Relaxed point defects in MgTe (P63/mmc)

Each is one defect in a periodic cell, named by the atoms that it adds and removes. Nearby atoms may have rearranged, and its site needn't be the most stable one. Unless it was free, the lattice is the bulk crystal's, which may come from another functional.

One Te vacancy (Mg24Te23, charge -2), relaxed in r2SCAN:
47
Lattice="8.4194 0 -6.8624 -4.2097 7.2914 -6.8624 4.2097 7.2914 6.8624" pbc="T T T"
Mg 4.106 8.306 -10.78
Mg 6.195 3.7 -10.155
Te 4.108 4.806 -8.587
Te 6.273 8.494 -8.514
Te 2.009 8.485 -8.425
Mg 4.2 7.157 -7.001
Mg 2.214 3.609 -6.886
Mg 8.399 7.264 -6.871
Mg -0.086 7.271 -6.818
Mg 2.052 10.904 -6.801
Mg 6.329 10.94 -6.833
Mg 7.204 3.026 -6.337
Te 4.383 2.419 -5.177
Te 6.401 5.929 -5.17
Te 8.433 9.756 -5.169
Te 2.14 6.079 -5.135
Te -2.196 6.225 -5.128
Te -0.141 9.741 -5.106
Te 4.219 9.75 -5.098
Te 6.381 13.521 -5.13
Mg 2.117 3.658 -3.479
Mg 4.255 7.244 -3.48
Mg 8.357 7.239 -3.483
Mg 4.256 0.04 -3.444
Mg 10.329 3.603 -3.382
Mg -0.031 7.285 -3.429
Mg 2.091 10.949 -3.39
Mg 6.327 11.054 -3.419
Mg 6.402 3.576 -3.289
Te 10.454 8.439 -1.874
Te 2.107 1.197 -1.842
Te -0.025 4.829 -1.783
Te 4.199 4.821 -1.719
Te 2.076 8.488 -1.721
Te 6.292 8.468 -1.747
Te -0.045 12.164 -1.725
Te 4.158 12.158 -1.687
Te 8.4 4.873 -1.594
Mg 2.016 3.53 -0.087
Mg 4.21 7.284 -0.048
Mg 8.474 7.323 0.002
Mg 2.077 11.004 0.038
Te 2.052 5.955 1.659
Te 6.306 6.08 1.711
Te 4.234 9.728 1.659
Mg 4.148 7.271 3.364
Mg 4.198 7.389 6.713

One Te vacancy (Mg24Te23, charge -1, atomic moments summing to 0.3 μB), relaxed in r2SCAN:
47
Lattice="8.4194 0 -6.8624 -4.2097 7.2914 -6.8624 4.2097 7.2914 6.8624" pbc="T T T"
Mg 4.082 8.212 -10.776
Mg 6.21 3.695 -10.152
Te 4.12 4.814 -8.586
Te 6.251 8.516 -8.612
Te 2.044 8.492 -8.511
Mg 4.201 7.175 -7.007
Mg 2.207 3.621 -6.882
Mg 8.392 7.278 -6.873
Mg -0.068 7.248 -6.827
Mg 2.083 10.91 -6.836
Mg 6.313 10.927 -6.848
Mg 7.083 3.056 -6.371
Te 6.361 5.969 -5.194
Te 8.428 9.733 -5.171
Te 6.337 13.466 -5.167
Te 4.308 2.408 -5.135
Te 2.115 6.082 -5.132
Te -2.179 6.172 -5.104
Te -0.077 9.736 -5.135
Te 4.214 9.738 -5.131
Mg 2.097 3.652 -3.456
Mg 4.234 7.277 -3.487
Mg 8.345 7.26 -3.474
Mg 4.224 0.014 -3.431
Mg 10.486 3.672 -3.381
Mg -0.026 7.275 -3.425
Mg 2.114 10.939 -3.409
Mg 6.338 11.042 -3.42
Mg 6.311 3.627 -3.33
Te 10.48 8.463 -1.789
Te 2.091 1.206 -1.741
Te -0.021 4.8 -1.687
Te 4.198 4.852 -1.723
Te 8.402 4.857 -1.696
Te 2.072 8.487 -1.721
Te 6.288 8.482 -1.742
Te -0.018 12.147 -1.72
Te 4.17 12.146 -1.696
Mg 2.124 3.612 -0.067
Mg 4.215 7.305 -0.031
Mg 8.434 7.306 -0.007
Mg 2.1 10.968 0.045
Te 2.079 6.012 1.694
Te 6.307 6.078 1.711
Te 4.224 9.725 1.695
Mg 4.172 7.293 3.395
Mg 4.192 7.288 6.751

One interstitial Te atom (Mg24Te25, charge -2), loosely relaxed in r2SCAN:
49
Lattice="8.4194 0 -6.8624 -4.2097 7.2914 -6.8624 4.2097 7.2914 6.8624" pbc="T T T"
Mg 4.318 7.332 -10.397
Te 6.298 8.498 -8.559
Te 4.144 4.834 -8.496
Te 2.05 8.528 -8.48
Mg 0.135 7.271 -6.95
Mg 4.179 7.309 -6.878
Mg 6.355 10.956 -6.881
Mg 6.299 3.671 -6.809
Mg 2.134 10.93 -6.805
Te -2.069 8.519 -6.026
Te 4.209 2.493 -5.292
Te 4.329 9.781 -5.151
Te 2.074 6.128 -5.114
Te 6.23 6.139 -5.147
Te 8.413 9.608 -5.149
Te 6.389 13.397 -5.122
Te 7.986 2.682 -4.729
Te -2.108 5.571 -4.715
Te 0.475 9.994 -4.697
Mg 4.305 0.056 -3.575
Mg 2.007 3.694 -3.575
Mg -0.118 7.393 -3.55
Mg -2.115 10.803 -3.547
Mg 8.369 7.2 -3.449
Mg 4.153 7.378 -3.44
Mg 6.419 10.944 -3.447
Mg 6.051 3.797 -3.291
Mg 10.52 10.626 -3.293
Mg 2.391 11.099 -3.28
Te 2.084 1.201 -2.49
Te 6.302 8.5 -1.777
Te 4.1 4.872 -1.687
Te 8.429 4.904 -1.651
Te 10.53 8.403 -1.692
Te 4.284 12.212 -1.677
Te -0.022 4.802 -1.628
Te 2.133 8.465 -1.638
Te 0.037 12.175 -1.622
Mg 2.022 3.758 -0.097
Mg -0.015 7.252 -0.024
Mg 4.224 7.305 -0.024
Mg 8.399 7.301 -0.023
Mg 6.318 10.9 -0.013
Mg 2.082 10.92 0.057
Te 6.388 6.051 1.562
Te 4.156 9.7 1.568
Te 2.09 6.028 1.732
Mg 4.209 7.171 3.268
Mg 4.171 7.215 6.747

One interstitial Te atom (Mg24Te25, charge -1, atomic moments summing to 0.5 μB), relaxed in r2SCAN:
49
Lattice="8.4194 0 -6.8624 -4.2097 7.2914 -6.8624 4.2097 7.2914 6.8624" pbc="T T T"
Mg 0.224 7.218 -10.335
Mg 4.224 7.276 -10.202
Mg 6.291 10.938 -10.2
Te 4.186 4.86 -8.533
Te 2.044 8.464 -8.451
Te 6.308 8.503 -8.48
Mg 2.137 3.632 -6.857
Mg 6.416 3.658 -6.838
Mg 4.269 7.287 -6.814
Mg 8.394 7.341 -6.809
Mg 2.05 10.84 -6.831
Mg 6.283 10.893 -6.81
Mg 0.156 7.102 -6.706
Te 4.364 2.497 -5.37
Te 2.187 6.122 -5.095
Te 6.326 6.092 -5.095
Te 4.227 9.728 -5.093
Te 8.419 9.721 -5.095
Te 6.33 13.303 -5.089
Te 8.276 2.503 -4.819
Te -2.072 5.925 -4.809
Te 0.131 9.825 -4.815
Mg 2.029 3.873 -3.487
Mg 6.205 3.648 -3.352
Mg 4.232 7.346 -3.374
Mg 8.368 7.281 -3.38
Mg 6.348 10.886 -3.38
Mg 0.01 7.323 -3.334
Mg 2.16 11.017 -3.347
Te 2.112 1.217 -3.096
Te 4.145 4.828 -1.736
Te 8.428 4.865 -1.661
Te 2.095 8.488 -1.657
Te 6.308 8.497 -1.711
Te 10.551 8.464 -1.741
Te 4.208 12.198 -1.734
Te 0.044 4.833 -1.593
Te -0.019 12.198 -1.589
Te 2.105 1.211 -0.225
Mg 4.205 7.314 0.013
Mg 8.405 7.273 0.014
Mg 2.049 11.031 0.035
Mg 12.388 7.25 0.139
Mg 2.154 3.871 0.151
Te 6.301 5.92 1.496
Te 4.097 9.827 1.491
Te 2.06 6.126 1.762
Mg 4.06 7.114 3.391
Mg 2.155 10.846 3.511

One interstitial Mg atom (Mg25Te24, charge +2), loosely relaxed in r2SCAN:
49
Lattice="8.4194 0 -6.8624 -4.2097 7.2914 -6.8624 4.2097 7.2914 6.8624" pbc="T T T"
Mg 3.994 7.171 -10.207
Te 6.276 8.484 -8.81
Te 4.151 4.804 -8.577
Te 2.071 8.511 -8.573
Mg 6.196 3.66 -6.9
Mg 0.185 7.131 -6.93
Mg 4.205 7.288 -6.883
Mg 8.385 7.287 -6.889
Mg 6.291 10.908 -6.891
Te -2.094 5.887 -5.151
Te 6.297 6.094 -5.198
Mg -2.137 8.487 -5.243
Te 4.218 9.709 -5.199
Te 8.387 9.7 -5.202
Te 4.173 2.413 -5.081
Te 8.26 2.533 -5.135
Te 2.138 6.051 -5.144
Te 0.126 9.793 -5.143
Te 6.28 13.343 -5.143
Mg 6.297 10.878 -3.455
Mg 2.082 3.633 -3.405
Mg 6.218 3.71 -3.378
Mg 10.472 3.85 -3.371
Mg 0.16 7.163 -3.374
Mg 4.23 7.301 -3.448
Mg 8.356 7.302 -3.45
Mg 10.475 10.823 -3.388
Mg 2.18 10.941 -3.39
Mg 4.187 14.57 -3.405
Te -0.054 4.836 -1.718
Te 4.191 4.885 -1.71
Te 8.37 4.89 -1.703
Te 2.116 8.475 -1.716
Te 6.284 8.49 -1.712
Te 10.442 8.479 -1.713
Te -0.015 12.11 -1.723
Te 4.215 12.09 -1.724
Te 2.066 1.191 -1.472
Mg 2.065 3.886 -0.067
Mg 12.39 7.135 -0.102
Mg 6.356 3.7 -0.036
Mg 4.227 7.305 0.023
Mg 8.358 7.299 0.029
Mg 2.112 10.821 -0.047
Mg 6.298 10.879 0.025
Te 2.093 6.118 1.721
Te 6.308 6.09 1.778
Te 4.218 9.698 1.776
Mg 4.197 7.279 3.449

Mg in place of one Te atom (Mg25Te23, charge +4), loosely relaxed in r2SCAN:
48
Lattice="8.4194 0 -6.8624 -4.2097 7.2914 -6.8624 4.2097 7.2914 6.8624" pbc="T T T"
Mg 4.168 7.036 -10.222
Te 2.096 8.44 -8.678
Te 6.253 8.463 -8.698
Te 4.063 4.794 -8.607
Mg 5.899 3.595 -6.999
Mg 0.023 7.156 -6.872
Mg 4.081 7.284 -6.922
Mg 2.117 10.908 -6.906
Mg 6.381 10.851 -6.881
Te 4.216 9.726 -5.267
Mg 8.423 4.748 -5.154
Te 6.159 6.131 -5.193
Te 0.045 9.672 -5.194
Te 6.311 13.354 -5.244
Te 4.2 2.376 -5.1
Te 2.066 6.032 -5.074
Te 8.433 9.677 -5.147
Te -2.086 6.052 -5.045
Mg 0.013 7.332 -3.464
Mg 2.183 10.904 -3.459
Mg 6.257 10.881 -3.48
Mg 2.097 3.61 -3.386
Mg 4.131 7.389 -3.421
Mg 10.472 10.855 -3.407
Mg 4.194 14.447 -3.414
Mg 5.947 3.591 -3.29
Mg 8.448 7.435 -3.349
Mg -1.684 10.891 -3.31
Te 8.432 4.65 -2.224
Te 4.204 4.951 -1.722
Te 2.089 8.488 -1.715
Te 6.298 8.492 -1.717
Te 0.122 12.088 -1.684
Te 4.206 12.067 -1.713
Te 2.102 1.154 -1.597
Te 10.553 8.45 -1.616
Te -0.021 4.644 -1.217
Mg 2.487 3.593 -0.134
Mg -0.056 7.439 -0.097
Mg 0.036 14.334 -0.068
Mg 8.401 7.338 0.026
Mg 4.277 7.381 -0.016
Mg 2.167 10.881 0.047
Mg 6.24 10.899 0.034
Te 6.373 6.035 1.643
Te 2.285 6.106 1.748
Te 4.221 9.715 1.833
Mg 4.332 7.285 3.495

Mg in place of one Te atom (Mg25Te23, charge -2), relaxed in r2SCAN:
48
Lattice="8.4194 0 -6.8624 -4.2097 7.2914 -6.8624 4.2097 7.2914 6.8624" pbc="T T T"
Mg 4.39 7.271 -10.367
Mg 6.163 10.903 -10.143
Te 4.237 4.861 -8.582
Te 2.092 8.525 -8.553
Te 6.358 8.487 -8.467
Mg 0.027 7.299 -6.89
Mg 4.174 7.333 -6.887
Mg 6.426 3.793 -6.807
Mg -4.044 7.324 -6.802
Mg 8.421 7.288 -6.824
Mg 6.293 10.955 -6.792
Te 4.251 2.462 -5.188
Te -1.992 5.958 -5.195
Te 2.141 6.091 -5.167
Mg 8.307 2.346 -5.133
Te 6.282 6.216 -5.11
Te -0.162 9.718 -5.148
Te 8.449 9.742 -5.135
Te 4.143 9.777 -5.111
Te 6.349 13.359 -5.109
Mg 4.276 0.019 -3.458
Mg 2.125 3.616 -3.507
Mg 6.445 3.779 -3.475
Mg -0.008 7.296 -3.482
Mg 4.188 7.332 -3.444
Mg 8.44 7.308 -3.414
Mg 2.031 10.956 -3.433
Mg 6.307 10.957 -3.419
Te 2.155 1.153 -1.853
Te 0.01 4.91 -1.838
Te 10.532 8.481 -1.75
Te 4.188 4.835 -1.74
Te 2.086 8.498 -1.723
Te 6.291 8.505 -1.72
Te -0.035 12.138 -1.697
Te 4.203 12.125 -1.715
Te 8.388 4.943 -1.57
Mg 1.987 3.556 -0.152
Mg 6.237 3.624 -0.006
Mg 4.191 7.219 -0.005
Mg 8.472 7.338 0.029
Mg 2.136 10.887 0.002
Mg 6.341 10.921 -0.016
Te 2.032 5.958 1.702
Te 6.286 6.062 1.716
Te 4.239 9.633 1.673
Mg 4.161 7.236 3.438
Mg 2.131 10.876 3.443

Mg in place of one Te atom (Mg25Te23, charge -4), relaxed in r2SCAN:
48
Lattice="8.4194 0 -6.8624 -4.2097 7.2914 -6.8624 4.2097 7.2914 6.8624" pbc="T T T"
Mg 4.207 7.328 -13.567
Mg 4.166 7.265 -10.477
Mg 6.352 3.611 -10.221
Te 6.287 8.517 -8.667
Te 4.165 4.831 -8.58
Te 2.013 8.43 -8.591
Mg 4.203 7.339 -6.943
Mg 8.383 7.345 -6.868
Mg 2.151 10.897 -6.934
Mg 6.303 10.914 -6.938
Mg 2.088 3.649 -6.841
Mg 0.028 7.272 -6.841
Mg 6.278 3.607 -6.682
Te 6.294 6.243 -5.167
Te 0.233 9.713 -5.158
Te 4.282 9.746 -5.18
Te 8.484 9.788 -5.158
Te 6.234 13.259 -5.152
Te 4.078 2.415 -5.145
Mg 8.434 2.435 -5.14
Te -1.967 5.97 -5.135
Te 2.194 6.098 -5.143
Mg 6.34 3.625 -3.589
Mg 4.218 7.305 -3.451
Mg 8.417 7.319 -3.461
Mg 2.144 10.923 -3.45
Mg 6.312 10.916 -3.457
Mg 2.081 3.644 -3.36
Mg 0.032 7.227 -3.434
Te 2.104 1.166 -1.707
Te 4.18 4.825 -1.706
Te 8.377 4.879 -1.726
Te 2.075 8.487 -1.719
Te 6.248 8.489 -1.717
Te 10.414 8.458 -1.712
Te -0.043 12.139 -1.729
Te 4.17 12.094 -1.72
Te -0.006 4.818 -1.634
Mg 8.39 7.249 0.009
Mg 4.218 7.325 0.011
Mg 2.126 10.931 0.013
Mg 2.166 3.644 0.193
Te 6.297 6.066 1.714
Te 2.214 6.276 1.718
Te 4.268 9.767 1.742
Mg 2.145 3.699 3.231
Mg 8.372 7.284 3.418
Mg 4.202 7.346 3.497

Mg in place of one Te atom (Mg25Te23, charge +1, atomic moments summing to 0.3 μB), relaxed in r2SCAN:
48
Lattice="8.4194 0 -6.8624 -4.2097 7.2914 -6.8624 4.2097 7.2914 6.8624" pbc="T T T"
Mg 4.337 7.048 -10.309
Mg 0.005 7.29 -10.288
Te 2.178 8.558 -8.784
Te 6.297 8.526 -8.67
Te 4.155 4.822 -8.577
Mg 0.044 7.287 -6.899
Mg 4.149 7.356 -6.927
Mg 6.298 10.919 -6.867
Mg 6.184 3.864 -6.849
Te 2.111 6.105 -5.173
Te 6.285 6.228 -5.2
Te -0.013 9.72 -5.187
Te 4.164 9.767 -5.203
Te 6.311 13.326 -5.167
Mg 8.042 2.207 -5.133
Te 4.176 2.444 -5.127
Te -1.988 5.965 -5.109
Te 8.452 9.708 -5.129
Mg 6.159 3.886 -3.482
Mg 4.187 7.367 -3.463
Mg 2.119 10.948 -3.451
Mg 2.085 3.634 -3.431
Mg 0.046 7.288 -3.429
Mg 8.438 7.329 -3.402
Mg 10.553 10.848 -3.373
Mg 6.288 10.913 -3.445
Mg -1.996 10.998 -3.377
Te 8.413 4.867 -1.806
Te 4.185 4.921 -1.734
Te 2.118 8.507 -1.719
Te 6.299 8.51 -1.719
Te 0.041 12.098 -1.705
Te 4.212 12.13 -1.717
Te 2.108 1.206 -1.62
Te 0.011 4.831 -1.63
Te 10.606 8.536 -1.526
Mg 2.207 3.708 -0.057
Mg 6.314 3.654 -0.064
Mg 0.024 7.331 -0.012
Mg 4.233 7.293 0.017
Mg 8.422 7.293 -0.01
Mg 2.162 10.872 0.021
Mg 6.286 10.917 0.01
Mg 0.128 14.329 0.044
Te 2.1 6.067 1.748
Te 6.332 6.078 1.715
Te 4.227 9.66 1.765
Mg 4.225 7.285 3.489

Mg in place of one Te atom (Mg25Te23, charge +3, atomic moments summing to 0.3 μB), loosely relaxed in r2SCAN:
48
Lattice="8.4194 0 -6.8624 -4.2097 7.2914 -6.8624 4.2097 7.2914 6.8624" pbc="T T T"
Mg 4.182 7.09 -10.217
Te 2.102 8.462 -8.656
Te 6.259 8.478 -8.67
Te 4.111 4.801 -8.59
Mg 5.995 3.577 -6.975
Mg 0.014 7.194 -6.86
Mg 4.121 7.29 -6.905
Mg 2.134 10.927 -6.891
Mg 6.335 10.898 -6.882
Mg 8.413 4.423 -5.157
Te 6.251 6.11 -5.185
Te 0.039 9.676 -5.174
Te 4.221 9.725 -5.22
Te 6.326 13.384 -5.211
Te 4.19 2.374 -5.12
Te 2.087 6.048 -5.106
Te -2.098 6.076 -5.071
Te 8.428 9.692 -5.15
Mg 6.28 10.906 -3.464
Mg 2.078 3.625 -3.406
Mg 0.016 7.26 -3.415
Mg 4.149 7.364 -3.421
Mg 8.428 7.393 -3.378
Mg 2.165 10.908 -3.447
Mg 10.508 10.886 -3.41
Mg 4.198 14.486 -3.424
Mg 6.033 3.57 -3.323
Mg -1.773 10.887 -3.316
Te 8.426 4.75 -1.994
Te 4.213 4.915 -1.736
Te 2.092 8.489 -1.712
Te 6.297 8.5 -1.725
Te 0.087 12.101 -1.688
Te 4.203 12.095 -1.711
Te 2.094 1.175 -1.618
Te 10.553 8.469 -1.643
Te -0.019 4.732 -1.438
Mg 2.42 3.595 -0.123
Mg -0.034 7.392 -0.065
Mg 0.023 14.392 -0.067
Mg 4.264 7.344 -0.027
Mg 8.398 7.266 -0.024
Mg 2.148 10.894 0.037
Mg 6.259 10.903 0.021
Te 6.341 6.049 1.677
Te 2.186 6.076 1.74
Te 4.214 9.691 1.783
Mg 4.297 7.278 3.478

Mg in place of one Te atom (Mg25Te23, charge -1, atomic moments summing to 0.8 μB), relaxed in r2SCAN:
48
Lattice="8.4194 0 -6.8624 -4.2097 7.2914 -6.8624 4.2097 7.2914 6.8624" pbc="T T T"
Mg 4.201 7.217 -10.325
Te 4.19 4.844 -8.579
Te 2.072 8.477 -8.578
Te 6.316 8.502 -8.612
Mg 0.023 7.294 -6.853
Mg 4.206 7.32 -6.889
Mg 8.41 7.315 -6.868
Mg 2.126 10.926 -6.89
Mg 6.301 10.923 -6.897
Mg 6.253 3.667 -6.834
Mg 8.419 14.519 -6.837
Te 6.305 6.143 -5.157
Te 4.228 9.736 -5.167
Te 8.436 9.747 -5.156
Te 4.161 2.426 -5.147
Mg 8.393 2.409 -5.147
Te -2.05 6.029 -5.143
Te 2.136 6.075 -5.142
Te 0.088 9.727 -5.142
Te 6.288 13.323 -5.15
Mg 6.261 3.674 -3.463
Mg -2.079 3.625 -3.41
Mg 2.088 3.636 -3.401
Mg 0.018 7.268 -3.432
Mg 4.214 7.308 -3.448
Mg 8.435 7.306 -3.447
Mg 2.131 10.93 -3.44
Mg 6.302 10.922 -3.448
Te 2.106 1.195 -1.7
Te 0.002 4.858 -1.687
Te 4.198 4.86 -1.717
Te 8.405 4.869 -1.736
Te 2.105 8.499 -1.718
Te 6.295 8.501 -1.724
Te 10.483 8.488 -1.724
Te -0.003 12.139 -1.719
Te 4.198 12.131 -1.712
Mg 4.221 7.311 0.003
Mg 8.417 7.271 -0.007
Mg 2.125 10.925 0.01
Mg 6.299 10.929 0.013
Mg 2.16 3.663 0.057
Te 2.155 6.145 1.703
Te 6.311 6.071 1.713
Te 4.234 9.727 1.729
Mg 2.151 3.681 3.368
Mg 8.403 7.295 3.433
Mg 4.214 7.312 3.452

Mg in place of one Te atom (Mg25Te23, charge -3, atomic moments summing to 0.3 μB), relaxed in r2SCAN:
48
Lattice="8.4194 0 -6.8624 -4.2097 7.2914 -6.8624 4.2097 7.2914 6.8624" pbc="T T T"
Mg 4.105 7.31 -10.366
Te 4.17 4.83 -8.58
Te 6.302 8.501 -8.629
Te 1.989 8.417 -8.543
Mg 4.23 7.309 -6.9
Mg 8.395 7.323 -6.867
Mg 2.173 10.903 -6.902
Mg 6.316 10.909 -6.936
Mg 6.292 3.536 -6.798
Mg 2.103 3.666 -6.838
Mg -0.007 7.279 -6.821
Te -2.055 6.057 -5.155
Te 4.306 9.722 -5.157
Te 8.482 9.781 -5.163
Te 6.253 13.294 -5.165
Te 4.128 2.413 -5.132
Mg 8.471 2.452 -5.143
Te 2.187 6.099 -5.138
Te 6.326 6.126 -5.146
Te 0.232 9.732 -5.143
Mg 6.26 3.569 -3.496
Mg 8.406 7.288 -3.479
Mg 6.332 10.919 -3.458
Mg -2.075 3.65 -3.403
Mg 2.086 3.654 -3.364
Mg 0.017 7.25 -3.434
Mg 4.234 7.284 -3.438
Mg 2.172 10.912 -3.442
Te 8.384 4.829 -1.758
Te 10.39 8.445 -1.759
Te 2.06 1.198 -1.675
Te -0.006 4.843 -1.673
Te 4.184 4.83 -1.693
Te 2.079 8.489 -1.719
Te 6.275 8.494 -1.714
Te -0.033 12.139 -1.74
Te 4.184 12.118 -1.723
Mg 8.388 7.233 -0.01
Mg 4.222 7.353 0.003
Mg 2.116 10.957 -0.001
Mg 12.53 7.284 0.067
Mg 2.176 3.705 0.188
Te 6.31 6.074 1.715
Te 2.229 6.27 1.707
Te 4.262 9.796 1.716
Mg 2.197 3.68 3.239
Mg 8.356 7.289 3.437
Mg 4.217 7.363 3.468

Te in place of one Mg atom (Mg47Te49, charge +2), relaxed in r2SCAN:
96
Lattice="0 0 13.7247 12.6291 7.2914 0 0 14.5828 0" pbc="T T T"
Te 0.001 0 0
Mg 6.316 3.645 0
Mg 0.001 7.291 0
Mg 4.21 7.291 -0.001
Mg 8.354 7.287 0.001
Mg 2.14 10.881 -0.001
Mg 6.315 10.937 0
Mg 10.49 10.993 0.001
Mg 8.421 14.583 0.001
Mg 10.494 18.17 0.002
Te 4.214 2.434 1.709
Te 0 2.465 1.722
Te 2.107 6.076 1.729
Te 6.314 6.077 1.72
Te 0.002 9.712 1.709
Te 4.208 9.724 1.721
Te 8.409 9.726 1.71
Te 2.138 13.352 1.723
Te 6.314 13.372 1.727
Te 10.524 13.364 1.724
Te 8.42 17.012 1.72
Te 10.497 20.642 1.741
Mg 6.328 3.653 3.435
Mg 0.002 7.276 3.438
Mg 4.214 7.292 3.441
Mg 6.302 10.946 3.437
Mg 8.421 14.586 3.44
Mg 2.191 3.67 3.471
Mg 8.354 7.353 3.469
Mg 2.085 10.849 3.47
Mg 10.435 10.961 3.47
Mg 4.276 14.65 3.472
Mg 10.548 18.138 3.469
Mg 0.001 14.581 3.559
Te 0 4.829 5.111
Te 4.185 12.168 5.111
Te 8.446 19.457 5.103
Te 2.121 1.224 5.154
Te 4.233 4.863 5.167
Te 2.102 8.486 5.164
Te 6.301 8.523 5.163
Te 10.512 8.516 5.15
Te 0.004 12.134 5.151
Te 8.4 12.159 5.164
Te 6.329 15.816 5.168
Te 10.535 15.776 5.163
Mg 0.001 0 6.862
Mg 6.315 3.645 6.863
Mg 2.107 3.651 6.864
Mg 0.001 7.291 6.862
Mg 4.21 7.291 6.861
Mg 8.415 7.29 6.86
Mg 2.11 10.933 6.862
Mg 6.315 10.937 6.862
Mg 10.521 10.94 6.862
Mg 4.216 14.584 6.865
Mg 8.421 14.582 6.864
Mg 10.523 18.222 6.861
Te 4.184 2.416 8.622
Te 2.096 6.097 8.562
Te 6.302 6.057 8.557
Te 4.23 9.715 8.561
Te 8.446 9.706 8.614
Te 12.627 9.739 8.574
Te 0.001 9.753 8.614
Te 2.12 13.358 8.574
Te 6.329 13.35 8.562
Te 10.53 13.387 8.561
Te 8.398 17.01 8.558
Te 10.51 20.649 8.571
Mg 0.002 0.001 10.165
Mg 6.302 3.638 10.29
Mg 2.082 3.736 10.256
Mg 8.355 7.223 10.252
Mg 0 7.306 10.287
Mg 4.21 7.287 10.285
Mg 2.195 10.913 10.255
Mg 6.328 10.927 10.288
Mg 10.546 11.025 10.255
Mg 4.277 14.519 10.255
Mg 8.418 14.582 10.284
Mg 10.439 18.203 10.254
Te 2.134 1.232 11.984
Te 0 4.871 12.016
Te 4.212 4.861 12.005
Te 2.107 8.509 12
Te 6.318 8.501 11.997
Te 10.493 8.522 12.002
Te 0.002 12.116 12.003
Te 4.221 12.148 12.015
Te 8.423 12.149 12.003
Te 6.317 15.797 12.004
Te 10.524 15.798 11.996
Te 8.417 19.439 12.016
Mg 2.137 3.704 13.723
Mg 4.277 14.587 13.723

One Te vacancy (Mg48Te47, charge +2), relaxed in r2SCAN:
95
Lattice="0 0 13.7247 12.6291 7.2914 0 0 14.5828 0" pbc="T T T"
Te 4.154 2.447 1.715
Te 2.096 6.018 1.716
Te 6.321 6.077 1.714
Te 10.571 6.108 1.713
Te 4.21 9.724 1.715
Te 8.47 9.743 1.714
Te 10.533 13.305 1.716
Te 2.056 13.405 1.717
Te 6.302 13.37 1.713
Te 8.418 17.008 1.713
Te 12.626 17.002 1.714
Mg 0 7.294 3.438
Mg 4.232 7.302 3.44
Mg 8.418 7.287 3.437
Mg 2.105 10.911 3.439
Mg 6.291 10.948 3.441
Mg 4.211 14.58 3.439
Mg 8.398 14.592 3.439
Mg 6.335 18.238 3.439
Mg 10.523 18.201 3.439
Mg 2.333 3.775 3.58
Mg 10.299 11.064 3.579
Mg 12.628 21.611 3.58
Te 2.056 1.243 5.054
Te 0.003 4.805 5.053
Te 2.118 8.483 5.139
Te 6.332 8.524 5.141
Te 10.576 8.533 5.051
Te 4.184 12.155 5.143
Te 6.299 15.818 5.139
Te 10.516 15.771 5.141
Te 8.447 19.446 5.14
Te 4.282 4.899 5.224
Te 0.002 12.067 5.221
Te 8.351 12.191 5.222
Mg 0.001 0.004 6.888
Mg 2.101 3.641 6.889
Mg 0.001 7.284 6.855
Mg 4.223 7.314 6.882
Mg 8.427 7.292 6.854
Mg 2.121 10.911 6.882
Mg 6.287 10.934 6.882
Mg 10.532 10.933 6.888
Mg 4.202 14.585 6.855
Mg 8.407 14.607 6.881
Mg 6.343 18.225 6.881
Mg 10.509 18.203 6.881
Te 0 2.428 8.578
Te 2.085 6.068 8.578
Te 6.335 6.087 8.577
Te 10.52 6.094 8.576
Te 0 9.697 8.576
Te 4.211 9.72 8.577
Te 8.436 9.704 8.577
Te 2.107 13.386 8.578
Te 6.293 13.379 8.576
Te 10.542 13.359 8.577
Te 4.192 16.996 8.577
Te 8.417 17.013 8.577
Mg 0.002 0.003 10.266
Mg 2.1 3.642 10.266
Mg 0.002 7.284 10.299
Mg 4.223 7.314 10.273
Mg 8.427 7.293 10.3
Mg 2.121 10.911 10.273
Mg 6.287 10.933 10.272
Mg 10.53 10.932 10.266
Mg 4.203 14.585 10.299
Mg 8.406 14.606 10.272
Mg 6.342 18.226 10.273
Mg 10.509 18.203 10.272
Te 4.281 4.9 11.93
Te 0.002 12.067 11.934
Te 8.35 12.19 11.932
Te 2.118 8.482 12.016
Te 6.332 8.524 12.014
Te 4.183 12.156 12.012
Te 6.3 15.817 12.014
Te 10.514 15.772 12.011
Te 8.446 19.445 12.013
Te 2.055 1.242 12.101
Te 0.003 4.805 12.102
Te 10.576 8.534 12.103
Mg 2.331 3.775 13.575
Mg 10.298 11.065 13.575
Mg 0 14.319 13.575
Mg 0 7.294 13.716
Mg 4.231 7.302 13.716
Mg 8.417 7.288 13.716
Mg 2.105 10.912 13.716
Mg 6.292 10.948 13.713
Mg 4.21 14.579 13.715
Mg 8.398 14.592 13.714
Mg 6.335 18.238 13.714
Mg 10.523 18.2 13.713
